Relaxed crystal structures

CoPtF6 (R-3), relaxed in PBE:
{"group": "R-3", "cell": {"a": 5.161, "c": 13.735}, "sites": [["Co", "3a", 0, 0, 0], ["Pt", "3b", 0, 0, 0.5], ["F", "18f", 0.0006, 0.3691, 0.2491]]}

LiRuF6 (R-3), relaxed in PBE:
{"group": "R-3", "cell": {"a": 5.385, "c": 13.672}, "sites": [["Li", "3a", 0, 0, 0], ["Ru", "3b", 0, 0, 0.5], ["F", "18f", 0.0171, 0.4271, 0.2461]]}

NbVF6 (I4/m), relaxed in PBE:
{"group": "I4/m", "cell": {"a": 5.711, "c": 8.004}, "sites": [["Nb", "2a", 0, 0, 0], ["V", "2b", 0, 0, 0.5], ["F", "4e", 0, 0, 0.2467], ["F", "8h", 0.2268, 0.2752, 0]]}

AgCuF6 (R-3), relaxed in PBE:
{"group": "R-3", "cell": {"a": 5.344, "c": 13.726}, "sites": [["Cu", "3a", 0, 0, 0], ["Ag", "3b", 0, 0, 0.5], ["F", "18f", -0.0156, 0.3941, 0.2535]]}

NiMoF6 (R-3), relaxed in PBE:
{"group": "R-3", "cell": {"a": 5.203, "c": 13.978}, "sites": [["Ni", "3a", 0, 0, 0], ["Mo", "3b", 0, 0, 0.5], ["F", "18f", 0.0117, 0.3868, 0.25]]}

CoReF6 (R-3), relaxed in PBE:
{"group": "R-3", "cell": {"a": 5.286, "c": 13.88}, "sites": [["Co", "3a", 0, 0, 0], ["Re", "3b", 0, 0, 0.5], ["F", "18f", 0.0087, 0.3868, 0.2481]]}

NiCrF6 (R-3), relaxed in PBE:
{"group": "R-3", "cell": {"a": 5.049, "c": 13.268}, "sites": [["Ni", "3a", 0, 0, 0], ["Cr", "3b", 0, 0, 0.5], ["F", "18f", 0.0163, 0.3899, 0.2478]]}
